Relaxed structures: amorphous Co64Fe20Nb10B6

A learned potential made each cell by melting and quenching, and DFT then relaxed it at 0 K.

A cell of the glass, with its volume free (6 B, 64 Co, 20 Fe and 10 Nb atoms), relaxed in r2SCAN:
100
Lattice="10.4911 0 0 0 10.4911 0 0 0 10.4911" pbc="T T T"
Co 3.069 0.767 0.183
Co 5.107 7.287 0.19
Nb 1.362 8.609 0.328
Co 3.619 3.36 0.465
Fe 7.057 8.478 0.482
Co 9.356 9.784 0.494
Co 7.291 1.024 0.604
Co 1.421 2.458 0.568
Co 7.075 5.602 0.667
Fe 6 3.36 0.927
B 1.322 6.173 0.893
Nb 9.335 7.122 1.186
Co 8.324 3.318 1.349
Co 3.942 9.518 1.448
Co 4.902 1.342 1.546
Fe 10.341 4.589 1.537
Co 3.119 7.278 1.549
Co 0.812 0.386 1.557
Co 4.659 5.497 1.742
Co 2.178 4.543 1.791
B 8.473 5.204 2.228
Co 9.019 0.863 2.507
Co 2.759 1.291 2.62
Co 10.265 9 2.597
Fe 7.962 9.099 2.615
Co 0.378 2.462 2.71
Co 7.142 6.742 2.748
Fe 5.296 8.003 2.671
Co 6.786 2.113 2.806
Co 1.041 6.696 2.793
Co 2.054 9.056 2.828
Co 4.368 3.471 2.933
Co 6.686 4.491 2.857
Co 6.058 10.302 2.885
Fe 8.775 3.533 3.767
Co 3.139 7.178 3.813
Co 3.875 9.852 3.833
Co 0.602 4.449 3.904
Co 2.817 4.977 4.002
Nb 9.379 6.743 4.088
Co 5.184 5.809 4.174
Fe 4.733 1.589 4.264
B 0.733 8.247 4.277
Nb 0.887 0.279 4.402
Co 2.349 2.602 4.571
Co 7.085 8.275 4.697
Fe 9.188 9.391 4.718
Nb 7.74 1.033 4.849
Co 6.192 3.416 4.784
Fe 7.359 5.4 5.134
Co 4.786 8.019 5.061
Co 1.221 6.42 5.34
Co 10.373 2.556 5.416
Co 2.389 8.633 5.442
Co 5.647 10.201 5.441
Co 4.142 3.975 5.607
Co 9.634 4.846 5.729
Co 3.312 0.417 5.898
Co 3.538 6.199 6.146
B 1.535 1.527 6.245
Co 7.928 3.122 6.285
Co 0.04 8.443 6.287
Fe 1.519 4.281 6.432
Co 5.622 1.899 6.514
Co 5.964 6.568 6.57
B 6.169 8.599 6.576
Fe 8.215 7.493 6.773
Fe 7.862 9.77 6.754
Nb 9.87 0.707 7.149
Co 3.341 2.404 7.062
Co 4.107 8.774 7.15
Fe 1.662 9.904 7.312
Co 5.758 4.192 7.427
Co 8.031 5.18 7.515
Fe 10.181 6.118 7.554
Co 5.728 10.461 7.803
Fe 9.648 3.498 7.878
Nb 1.933 7.24 7.892
Co 7.589 1.668 8.061
Co 1.156 2.244 8.092
Co 3.372 4.395 8.234
Fe 3.464 0.434 8.408
Fe 4.445 6.62 8.365
Co 6.258 8.358 8.611
Co 10.18 8.908 8.566
Co 6.711 6.139 8.974
Nb 5.186 2.137 9.227
Fe 7.95 10.11 9.188
B 2.769 2.386 9.296
Co 8.581 7.431 9.275
Co 7.331 3.596 9.414
Fe 1.05 0.341 9.512
Nb 1.139 4.404 9.458
Co 3.637 8.781 9.547
Co 9.09 4.995 9.838
Fe 0.383 6.711 9.751
Co 5.077 4.848 9.857
Co 2.974 6.055 10.117
Nb 9.575 2.027 10.215
Co 5.477 10.156 10.27

A cell of the glass, with its volume free (6 B, 64 Co, 20 Fe and 10 Nb atoms), relaxed in r2SCAN:
100
Lattice="10.4907 0 0 0 10.4907 0 0 0 10.4907" pbc="T T T"
Co 0.196 3.122 0.213
Co 2.259 4.15 0.196
Nb 4.365 8.654 0.24
Co 10.104 5.442 0.426
Co 2.177 9.745 0.439
Fe 7.807 6.156 0.492
Co 0.944 7.651 0.623
Co 4.472 4.342 0.663
Co 5.744 2.333 0.79
Co 9.834 1.254 1.052
B 1.683 5.896 1.08
Co 1.927 1.595 1.177
Co 5.423 6.483 1.22
Co 9.214 7.849 1.304
Co 4.064 0.643 1.492
Co 6.207 10.443 1.468
Co 8.462 10.011 1.713
Co 6.816 8.231 2.048
Fe 7.603 1.808 2.084
Co 2.792 7.526 2.123
Co 1.088 4.194 2.196
B 3.031 9.562 2.205
Co 9.152 3.709 2.284
Nb 6.512 4.278 2.321
Fe 3.288 5.279 2.422
Nb 0.606 9.631 2.356
Co 3.459 2.853 2.459
Co 7.849 6.346 2.822
Co 0.668 2.102 2.925
Nb 0.134 6.342 2.924
Co 4.807 8.956 2.982
Fe 5.534 1.703 3.452
Fe 5.06 6.58 3.548
Co 8.975 8.56 3.55
Co 2.75 0.637 3.551
Co 6.981 10.049 3.734
Nb 9.164 1.028 3.852
B 8.47 4.797 3.917
Co 4.834 4.111 4.099
Fe 2.548 8.79 4.124
Co 2.157 4.093 4.296
Co 7.64 3.037 4.544
Co 10.236 3.966 4.472
Fe 2.63 6.355 4.622
Co 6.85 7.72 4.589
Co 9.016 6.47 4.897
Co 0.41 7.909 4.94
Co 4.859 10.282 4.889
Co 1.135 2.001 5.081
Fe 6.711 5.331 5.116
Fe 0.649 10.197 5.071
Nb 3.616 2.252 5.36
Co 4.322 7.903 5.409
Co 7.161 0.969 5.609
Fe 8.706 9.179 5.761
Co 0.7 5.618 5.876
Co 4.336 5.344 5.994
Co 2.849 10.329 6.103
Co 5.811 2.966 6.15
Co 6.419 9.236 6.238
Co 9.471 1.049 6.344
Co 8.654 4.747 6.42
B 7.916 6.902 6.458
Fe 1.999 7.976 6.603
Co 10.337 3.16 6.741
Co 2.145 3.875 6.682
B 2.591 5.89 6.876
Fe 5.899 6.985 6.983
B 4.369 9.156 6.951
Co 9.903 7.095 7.142
Fe 5.368 0.745 7.158
Co 1.382 1.32 7.219
Fe 7.889 2.577 7.466
Co 6.337 4.714 7.548
Nb 0.098 9.605 7.698
Co 7.74 0.133 7.962
Co 3.545 1.989 7.973
Co 7.883 8.269 8.018
Co 3.725 7.374 8.056
Nb 3.923 4.631 8.467
Fe 8.052 5.878 8.542
Co 5.639 9.046 8.49
Fe 3.24 10.095 8.486
Co 9.762 4.31 8.607
Co 9.714 1.663 8.797
Co 5.888 2.606 8.774
Co 1.453 3.116 8.758
Nb 1.279 5.832 8.833
Fe 1.767 8.343 9.115
Co 5.827 6.847 9.349
Fe 9.614 7.494 9.5
Fe 1.311 0.869 9.57
Fe 5.412 0.495 9.728
Co 6.279 4.647 9.947
Co 7.769 0.806 10.184
Co 3.606 2.258 10.213
Co 9.941 9.759 10.162
Nb 8.204 3.333 10.347
Co 7.349 8.805 10.281
Co 3.293 6.376 10.398

A cell of the glass, with its volume free (6 B, 64 Co, 20 Fe and 10 Nb atoms), relaxed in r2SCAN:
100
Lattice="10.4871 0 0 0 10.4871 0 0 0 10.4871" pbc="T T T"
Co 6.939 3.503 0.052
Nb 2.261 8.802 0.093
B 5.812 8.806 0.057
Co 1.292 3.317 0.191
Fe 4.617 6.865 0.302
Co 8.829 7.204 0.363
Co 9.91 4.933 0.502
Co 1.21 0.763 0.768
Nb 4.145 4.22 0.923
Co 5.499 1.846 0.978
B 9.682 1.101 1.141
Fe 7.175 5.627 1.139
Co 0.499 7.059 1.33
Co 3.502 0.403 1.528
Co 7.802 1.894 1.489
Co 6.576 10.285 1.5
B 8.387 3.901 1.626
Co 4.392 8.778 1.596
Nb 9.896 9.345 1.661
Fe 6.732 7.944 1.78
Fe 10.21 2.836 1.986
Co 2.828 6.839 1.976
Fe 2.218 2.489 2.246
Co 1.317 4.852 2.158
Fe 6.155 3.706 2.423
Co 1.844 9.104 2.565
Co 5.097 6.327 2.67
Co 9.594 5.238 2.795
Co 8.766 7.393 2.776
Co 4.391 2.173 2.986
Co 9.014 0.79 3.081
Co 0.89 0.724 3.337
Co 5.292 9.772 3.538
Fe 6.61 1.285 3.561
Co 7.092 5.536 3.588
Co 7.759 9.436 3.65
Nb 3.262 4.888 3.676
Fe 0.951 7.189 3.738
Co 3.139 0.268 3.83
Nb 8.262 3.262 3.958
Fe 3.737 7.961 4.034
Co 0.762 3.348 4.061
Co 6.455 7.696 4.359
Co 10.018 9.227 4.429
B 10.02 1.799 4.466
Fe 2.803 2.484 4.802
Co 5.4 3.56 4.814
Nb 8.916 6.518 5.081
Fe 1.809 9.303 5.097
Co 4.847 1.242 5.177
Fe 0.88 5.268 5.293
Co 5.171 5.954 5.328
B 4.179 9.806 5.446
Fe 8.565 0.659 5.486
Co 6.394 10.074 5.622
Co 7.333 4.602 5.883
Co 2.763 6.826 5.885
Co 0.411 0.82 6.069
Co 8.062 8.601 6.099
Co 3.349 4.593 6.2
Nb 9.7 3.329 6.269
Co 2.725 0.628 6.381
Fe 6.729 2.172 6.387
Fe 5.325 8.1 6.472
Co 1.643 3.107 6.708
Nb 0.346 7.702 6.664
Co 3.202 8.875 7.012
Fe 4.056 2.41 7.054
Co 5.44 4.295 7.212
B 7.407 0.349 7.309
Co 9.285 5.557 7.274
Co 6.837 6.4 7.345
Co 5.098 0.26 7.571
Co 1.487 5.415 7.579
Co 9.313 9.888 7.618
Co 8.928 1.683 7.845
Fe 4.107 6.322 7.938
Co 1.163 9.807 7.89
Co 7.551 3.592 8.176
Co 6.743 9.145 8.158
Fe 8.628 7.666 8.291
Co 2.061 7.55 8.489
Nb 1.008 1.72 8.593
Fe 3.115 3.871 8.701
Co 10.457 4.021 8.708
Co 3.097 0.189 8.822
Co 4.435 8.499 9.02
Co 5.25 2.535 9.092
Co 10.45 6.442 9.219
Co 7.17 1.127 9.361
Co 5.58 5.029 9.375
Co 8.224 5.336 9.402
Fe 6.653 7.152 9.631
Co 10.422 8.673 9.605
Co 9.614 0.363 9.802
Co 5.07 0.098 10.045
Co 9.2 2.704 10.18
Nb 2.072 5.689 10.211
Co 7.876 9.332 10.199
Co 3.228 1.977 10.304

A cell of the glass, with its volume free (6 B, 64 Co, 20 Fe and 10 Nb atoms), relaxed in r2SCAN:
100
Lattice="10.4821 0 0 0 10.4821 0 0 0 10.4821" pbc="T T T"
Co 1.363 7.101 0.07
Nb 9.695 8.251 0.053
Nb 7.521 10.04 0.145
Co 5.338 6.678 0.186
Co 8.506 2.181 0.465
Co 2.198 3.419 0.551
Co 8.178 4.961 0.752
Co 0.197 2.248 1.106
Fe 2.561 9.371 1.12
Fe 4.402 2.243 1.157
Co 7.436 7.475 1.209
Co 5.123 8.911 1.155
Fe 4.304 4.774 1.303
Co 3.361 7.082 1.294
B 6.323 5.469 1.429
Fe 0.155 10.373 1.409
Fe 6.656 3.402 1.574
Co 1.797 5.396 1.603
Co 6.398 0.991 1.821
Co 9.859 6.271 1.82
Co 2.276 1.365 1.997
Co 1.069 7.8 2.325
Co 8.688 0.936 2.539
Fe 9.255 8.572 2.693
Nb 9.365 3.792 2.773
Co 7.002 9.275 2.778
B 5.434 2.321 3.041
Co 3.617 3.205 3.03
Co 1.384 3.543 3.04
Fe 7.686 5.819 3.039
Nb 5.48 7.143 3.015
Nb 4.315 0.166 3.122
Co 3.449 5.7 3.344
Co 3.288 8.361 3.269
Co 1.533 10.036 3.335
Co 0.285 1.536 3.56
Co 5.579 4.566 3.592
Co 7.187 2.787 3.826
Co 1.237 5.826 3.83
Fe 9.615 6.588 4.248
Fe 6.724 0.556 4.272
Co 2.497 1.597 4.41
Co 9.295 10.065 4.446
Fe 7.636 7.913 4.665
Fe 1.108 8.171 4.693
Co 8.984 1.913 4.981
Co 4.848 2.481 4.963
Co 5.424 8.759 4.954
Fe 7.992 4.544 5.088
Co 10.416 4.297 5.213
Co 3.295 7.152 5.241
Nb 2.975 4.24 5.357
Co 3.094 9.619 5.354
B 5.896 4.118 5.551
Fe 0.95 0.043 5.673
Co 5.535 6.156 5.656
Co 4.999 0.327 5.956
Co 0.743 2.4 6.195
Co 7.58 10.097 6.171
Fe 6.809 2.21 6.328
Fe 0.939 6.219 6.259
Fe 9.712 8.591 6.273
Fe 8.738 6.41 6.484
Co 3.117 1.801 6.584
Co 9.53 0.649 7.032
Fe 8.98 3.116 7.015
Co 6.845 7.8 6.967
Co 4.476 8.254 7.136
Co 3.352 6.05 7.232
Co 1.823 8.407 7.168
Co 4.712 3.973 7.274
Co 7.023 4.79 7.291
Co 3.429 10.169 7.819
Co 1.277 0.722 7.938
Co 9.981 4.988 7.867
Co 6.078 10.072 7.922
Co 5.08 1.633 7.955
Nb 1.944 3.639 8.131
B 10.432 9.483 8.124
Co 5.37 6.252 8.293
Co 10.243 7.416 8.276
Co 8.384 9.185 8.307
B 6.341 3.107 8.362
Fe 7.798 1.274 8.463
B 3.109 1.587 8.597
Co 1.598 6.171 8.569
Co 10.296 2.489 8.974
Co 8.157 3.709 9.193
Nb 7.918 6.449 9.155
Co 6.128 8.323 9.338
Fe 3.576 7.961 9.398
Co 1.545 9.29 9.447
Co 9.909 0.313 9.634
Co 4.077 3.076 9.577
Co 3.521 5.355 9.627
Co 6.011 4.518 9.862
Nb 4.434 0.222 10.13
Co 6.288 2.016 10.074
Co 1.889 1.172 10.168
Nb 10.46 4.752 10.285
